Relaxed structures: Fm-3m Pt(110) on Fm-3m PtIn2(110)

11 cells of Pt(110) on 4 of PtIn2(110), with [3-3-2] along [1-10]; the film is strained by −2.1% and −2.1% in the plane and +3.9% along its normal. The learned potential PET-MAD placed the film on the substrate, for up to three pairs of terminations. DFT then relaxed up to 6 Å on each side of the interface, with the rest of the substrate held and the rest of the film rigid, and the same atoms of each slab alone.

The interface (In48Pt123), relaxed in r2SCAN+rVV10:
171
Lattice="9.0322 0 0 0 12.7735 0 0 0 38.4" pbc="T T F"
In 4.514 1.643 6.806
In 9.03 1.643 6.806
In 4.514 4.732 6.808
In 9.03 4.732 6.808
In 4.514 8.03 6.806
In 9.03 8.03 6.806
In 4.514 11.118 6.808
In 9.03 11.118 6.808
Pt 2.256 3.189 6.92
Pt 6.772 3.189 6.92
Pt 2.256 9.576 6.92
Pt 6.772 9.576 6.92
Pt 4.515 6.383 9.048
Pt 9.031 6.383 9.048
Pt 4.515 12.77 9.048
Pt 9.031 12.77 9.048
In 2.257 1.582 9.095
In 6.773 1.582 9.095
In 2.259 4.801 9.09
In 6.775 4.801 9.09
In 2.257 7.969 9.095
In 6.773 7.969 9.095
In 2.259 11.187 9.09
In 6.775 11.187 9.09
In 0 1.597 11.323
In 4.516 1.597 11.323
Pt 2.258 3.193 11.323
Pt 6.774 3.193 11.323
In 0 4.79 11.323
In 4.516 4.79 11.323
In 0 7.983 11.323
In 4.516 7.983 11.323
Pt 2.258 9.58 11.323
Pt 6.774 9.58 11.323
In 0 11.177 11.323
In 4.516 11.177 11.323
Pt 0.017 0.006 13.527
Pt 4.529 6.387 13.511
In 6.751 11.206 13.542
Pt 4.501 0.026 13.58
In 2.262 1.633 13.619
In 6.763 1.609 13.577
In 2.258 4.774 13.61
In 6.808 4.768 13.626
Pt 0.015 6.346 13.629
In 2.236 7.973 13.572
In 6.82 7.969 13.572
In 2.271 11.168 13.59
In 8.989 1.592 15.743
In 4.478 8.046 15.694
In 9.02 11.111 15.708
In 4.527 4.833 15.752
Pt 6.74 9.617 15.754
In 4.555 1.594 15.868
Pt 2.312 3.236 15.918
Pt 6.804 3.18 15.899
In 0.087 7.891 15.916
Pt 2.245 9.546 15.892
In 4.452 11.248 15.859
In 0.091 4.81 16.056
Pt 4.608 6.527 17.838
In 1.976 1.495 17.899
In 6.912 8.047 17.894
Pt 8.848 12.641 17.864
Pt 4.38 0.096 18.106
In 6.642 4.822 18.096
In 6.558 11 18.069
In 2.17 11.205 18.056
In 6.806 1.646 18.294
Pt 8.953 6.354 18.264
In 2.207 7.897 18.465
In 3.262 4.186 18.608
Pt 5.559 3.177 20.023
Pt 8.853 8.739 19.994
Pt 3.215 1.844 20.147
Pt 4.755 11.141 20.143
Pt 7.256 12.41 20.141
Pt 0.696 0.738 20.234
Pt 8.114 4.235 20.175
Pt 1.484 5.379 20.187
Pt 3.89 6.55 20.333
Pt 6.346 7.646 20.345
Pt 2.303 9.931 20.262
Pt 5.202 0.736 21.528
Pt 7.634 1.948 21.512
Pt 1.098 3.043 21.544
Pt 6.837 10.011 21.486
Pt 0.238 11.116 21.473
Pt 2.722 12.315 21.545
Pt 3.539 4.178 21.609
Pt 6.006 5.332 21.619
Pt 8.447 6.523 21.591
Pt 1.841 7.693 21.643
Pt 4.36 8.878 21.62
Pt 0.664 0.709 23.008
Pt 3.139 1.848 23.022
Pt 5.602 3.014 23.016
Pt 8.843 8.872 22.999
Pt 4.773 11.187 23.016
Pt 7.243 12.331 22.968
Pt 8.068 4.189 23.052
Pt 1.479 5.351 23.056
Pt 3.944 6.521 23.09
Pt 6.399 7.698 23.096
Pt 2.29 10.028 23.06
Pt 7.648 1.862 24.448
Pt 0.239 11.181 24.444
Pt 5.191 0.707 24.454
Pt 1.078 3.022 24.463
Pt 3.54 4.172 24.469
Pt 6.003 5.338 24.479
Pt 8.464 6.53 24.471
Pt 1.879 7.7 24.477
Pt 4.353 8.867 24.483
Pt 6.822 10.031 24.453
Pt 2.715 12.331 24.465
Pt 0.662 0.716 25.913
Pt 3.125 1.877 25.913
Pt 5.589 3.038 25.913
Pt 8.052 4.2 25.913
Pt 1.483 5.361 25.913
Pt 3.946 6.522 25.913
Pt 6.41 7.683 25.913
Pt 8.873 8.845 25.913
Pt 2.304 10.006 25.913
Pt 4.767 11.167 25.913
Pt 7.231 12.328 25.913
Pt 5.178 0.717 27.341
Pt 7.641 1.878 27.341
Pt 1.072 3.039 27.341
Pt 3.536 4.201 27.341
Pt 5.999 5.362 27.341
Pt 8.462 6.523 27.341
Pt 1.893 7.684 27.341
Pt 4.357 8.845 27.341
Pt 6.82 10.007 27.341
Pt 0.251 11.168 27.341
Pt 2.715 12.329 27.341
Pt 0.662 0.717 28.794
Pt 3.126 1.878 28.794
Pt 5.589 3.04 28.794
Pt 8.052 4.201 28.794
Pt 1.484 5.362 28.794
Pt 3.947 6.523 28.794
Pt 6.41 7.685 28.794
Pt 8.874 8.846 28.794
Pt 2.305 10.007 28.794
Pt 4.768 11.168 28.794
Pt 7.231 12.329 28.794
Pt 5.179 0.715 30.303
Pt 7.643 1.876 30.303
Pt 1.074 3.038 30.303
Pt 3.537 4.199 30.303
Pt 6 5.36 30.303
Pt 8.464 6.521 30.303
Pt 1.895 7.682 30.303
Pt 4.358 8.844 30.303
Pt 6.822 10.005 30.303
Pt 0.253 11.166 30.303
Pt 2.716 12.327 30.303
Pt 0.664 0.715 31.577
Pt 3.127 1.876 31.577
Pt 5.59 3.037 31.577
Pt 8.054 4.199 31.577
Pt 1.485 5.36 31.577
Pt 3.948 6.521 31.577
Pt 6.412 7.682 31.577
Pt 8.875 8.844 31.577
Pt 2.306 10.005 31.577
Pt 4.769 11.166 31.577
Pt 7.233 12.327 31.577

The strained slab of Fm-3m Pt(110) alone (Pt99), relaxed in r2SCAN+rVV10:
99
Lattice="9.0322 0 0 0 12.7735 0 0 0 25.6" pbc="T T F"
Pt 0.671 0.713 7.18
Pt 3.135 1.875 7.18
Pt 5.598 3.036 7.18
Pt 8.061 4.197 7.18
Pt 1.492 5.358 7.18
Pt 3.956 6.519 7.18
Pt 6.419 7.681 7.18
Pt 8.883 8.842 7.18
Pt 2.314 10.003 7.18
Pt 4.777 11.164 7.18
Pt 7.24 12.326 7.18
Pt 5.187 0.713 8.445
Pt 7.651 1.874 8.445
Pt 1.082 3.036 8.445
Pt 3.545 4.197 8.445
Pt 6.009 5.358 8.445
Pt 8.472 6.519 8.445
Pt 1.903 7.681 8.445
Pt 4.366 8.842 8.445
Pt 6.83 10.003 8.445
Pt 0.261 11.164 8.445
Pt 2.724 12.325 8.445
Pt 0.671 0.713 9.952
Pt 3.135 1.874 9.952
Pt 5.598 3.036 9.952
Pt 8.061 4.197 9.952
Pt 1.492 5.358 9.952
Pt 3.956 6.519 9.952
Pt 6.419 7.681 9.952
Pt 8.882 8.842 9.952
Pt 2.313 10.003 9.952
Pt 4.777 11.164 9.952
Pt 7.24 12.325 9.952
Pt 5.187 0.713 11.363
Pt 7.651 1.874 11.363
Pt 1.082 3.036 11.363
Pt 3.545 4.197 11.363
Pt 6.008 5.358 11.363
Pt 8.472 6.519 11.363
Pt 1.903 7.681 11.363
Pt 4.366 8.842 11.363
Pt 6.83 10.003 11.363
Pt 0.261 11.164 11.363
Pt 2.724 12.325 11.363
Pt 0.671 0.714 12.804
Pt 3.134 1.875 12.804
Pt 5.598 3.036 12.804
Pt 8.061 4.197 12.804
Pt 1.492 5.358 12.804
Pt 3.956 6.52 12.804
Pt 6.419 7.681 12.804
Pt 8.882 8.842 12.804
Pt 2.313 10.003 12.804
Pt 4.777 11.165 12.804
Pt 7.24 12.326 12.804
Pt 5.187 0.714 14.232
Pt 7.651 1.875 14.232
Pt 1.082 3.037 14.232
Pt 3.545 4.198 14.232
Pt 6.008 5.359 14.232
Pt 8.472 6.52 14.232
Pt 1.903 7.682 14.232
Pt 4.366 8.843 14.232
Pt 6.829 10.004 14.232
Pt 0.261 11.165 14.232
Pt 2.724 12.326 14.232
Pt 0.672 0.715 15.686
Pt 3.135 1.876 15.686
Pt 5.598 3.037 15.686
Pt 8.062 4.198 15.686
Pt 1.493 5.359 15.686
Pt 3.956 6.521 15.686
Pt 6.42 7.682 15.686
Pt 8.883 8.843 15.686
Pt 2.314 10.004 15.686
Pt 4.777 11.166 15.686
Pt 7.241 12.327 15.686
Pt 5.189 0.713 17.194
Pt 7.652 1.874 17.194
Pt 1.083 3.035 17.194
Pt 3.546 4.196 17.194
Pt 6.01 5.357 17.194
Pt 8.473 6.519 17.194
Pt 1.904 7.68 17.194
Pt 4.367 8.841 17.194
Pt 6.831 10.002 17.194
Pt 0.262 11.164 17.194
Pt 2.725 12.325 17.194
Pt 0.673 0.712 18.468
Pt 3.136 1.873 18.468
Pt 5.6 3.035 18.468
Pt 8.063 4.196 18.468
Pt 1.494 5.357 18.468
Pt 3.958 6.518 18.468
Pt 6.421 7.68 18.468
Pt 8.884 8.841 18.468
Pt 2.315 10.002 18.468
Pt 4.779 11.163 18.468
Pt 7.242 12.325 18.468
